Relaxed surfaces of LaN12Y10Ac (P4mm)

Miller indices refer to the conventional cell with roughly a = 3.5 Å, c = 30.3 Å. A slab's termination, or an adsorbate's site, needn't be the most stable one. Unless it was free, the lattice is the bulk crystal's, which may come from another functional.

A (001) slab (1 Ac, 1 La, 12 N and 10 Y atoms), relaxed in r2SCAN with the first 16 atoms held:
24
Lattice="3.5112 0 0 0 3.5112 0 0 0 42.946" pbc="T T F"
Y 0 0 12.887
N 1.756 1.756 12.863
N 0 0 15.289
Y 1.756 1.756 15.317
Y 0 0 17.748
N 1.756 1.756 17.721
N 0 0 20.152
Y 1.756 1.756 20.179
Y 0 0 22.61
N 1.756 1.756 22.583
N 0 0 25.014
Y 1.756 1.756 25.041
N 1.756 1.756 27.445
Y 0 0 27.471
N 0 0 29.872
Y 1.756 1.756 29.903
La 0 0 7.883
N 1.756 1.756 8.118
N 0 0 10.421
Y 1.756 1.756 10.453
Y 0 0 32.317
N 1.756 1.756 32.326
N 0 0 34.618
Ac 1.756 1.756 35.023

A (110) slab (5 Ac, 5 La, 60 N and 50 Y atoms), relaxed in r2SCAN:
120
Lattice="4.9656 0 0 0 30.3521 0 0 0 25.7313" pbc="T T F"
Ac 2.483 28.402 7.399
La 0 1.952 7.583
N 2.483 2.007 7.849
N 0 28.273 7.759
N 0 4.269 7.999
Y 2.483 4.34 8.032
Y 2.483 13.946 8.049
Y 0 16.375 8.05
Y 0 25.957 8.043
N 2.483 25.995 7.978
Y 0 6.712 8.061
N 2.483 6.69 8.096
N 0 9.077 8.103
Y 2.483 9.103 8.065
Y 0 11.521 8.055
N 2.483 11.501 8.096
N 0 13.921 8.092
N 2.483 16.349 8.092
N 0 18.771 8.097
Y 2.483 18.8 8.057
Y 0 21.215 8.069
N 2.483 21.196 8.103
N 0 23.587 8.098
Y 2.483 23.604 8.064
N 2.483 28.575 10.12
Ac 0 28.958 10.126
La 2.483 1.526 10.168
N 0 1.736 10.15
Y 0 4.144 10.385
N 2.483 4.183 10.364
N 0 6.612 10.411
Y 0 9.078 10.444
N 2.483 9.067 10.421
N 0 11.497 10.414
Y 2.483 11.515 10.432
Y 0 13.946 10.427
N 2.483 13.932 10.41
N 0 16.36 10.41
Y 2.483 16.376 10.427
Y 0 18.808 10.435
N 2.483 18.794 10.414
N 0 21.224 10.422
Y 2.483 21.248 10.449
N 2.483 23.68 10.411
N 0 26.104 10.356
Y 2.483 26.199 10.378
Y 2.483 6.627 10.452
Y 0 23.699 10.458
La 0 1.576 12.866
N 2.483 1.707 12.866
N 0 4.08 12.866
Y 2.483 4.092 12.866
Y 0 6.598 12.866
N 2.483 6.589 12.866
N 0 9.034 12.866
Y 2.483 9.066 12.866
Y 0 11.514 12.866
N 2.483 11.487 12.866
N 0 13.921 12.866
Y 2.483 13.947 12.866
Y 0 16.379 12.866
N 2.483 16.357 12.866
N 0 18.789 12.866
Y 2.483 18.815 12.866
N 2.483 21.238 12.866
Y 0 21.264 12.866
N 0 23.687 12.866
Y 2.483 23.751 12.866
Y 0 26.244 12.866
N 2.483 26.19 12.866
N 0 28.571 12.866
Ac 2.483 28.908 12.866
Y 0 4.144 15.346
N 0 6.612 15.32
Y 2.483 6.627 15.28
Y 0 9.078 15.288
N 2.483 9.067 15.31
N 0 11.497 15.317
Y 2.483 11.515 15.299
Y 0 13.946 15.305
N 2.483 13.932 15.321
N 0 16.36 15.321
Y 2.483 16.376 15.304
Y 0 18.808 15.296
N 2.483 18.794 15.317
N 0 21.224 15.31
Y 2.483 21.248 15.283
Y 0 23.699 15.273
N 2.483 23.68 15.321
N 2.483 4.183 15.367
N 0 26.104 15.375
Y 2.483 26.199 15.353
La 2.483 1.526 15.564
N 0 1.736 15.581
N 2.483 28.575 15.611
Ac 0 28.958 15.605
N 2.483 6.69 17.635
N 0 9.077 17.628
N 2.483 11.501 17.635
N 0 13.921 17.639
N 2.483 16.349 17.639
N 0 18.771 17.634
N 2.483 21.196 17.628
N 0 23.587 17.633
N 0 4.269 17.732
Y 2.483 4.34 17.699
Y 0 6.712 17.671
Y 2.483 9.103 17.666
Y 0 11.521 17.677
Y 2.483 13.946 17.682
Y 0 16.375 17.682
Y 2.483 18.8 17.674
Y 0 21.215 17.662
Y 2.483 23.604 17.668
Y 0 25.957 17.688
N 2.483 25.995 17.753
N 2.483 2.007 17.882
N 0 28.273 17.972
La 0 1.952 18.149
Ac 2.483 28.402 18.332
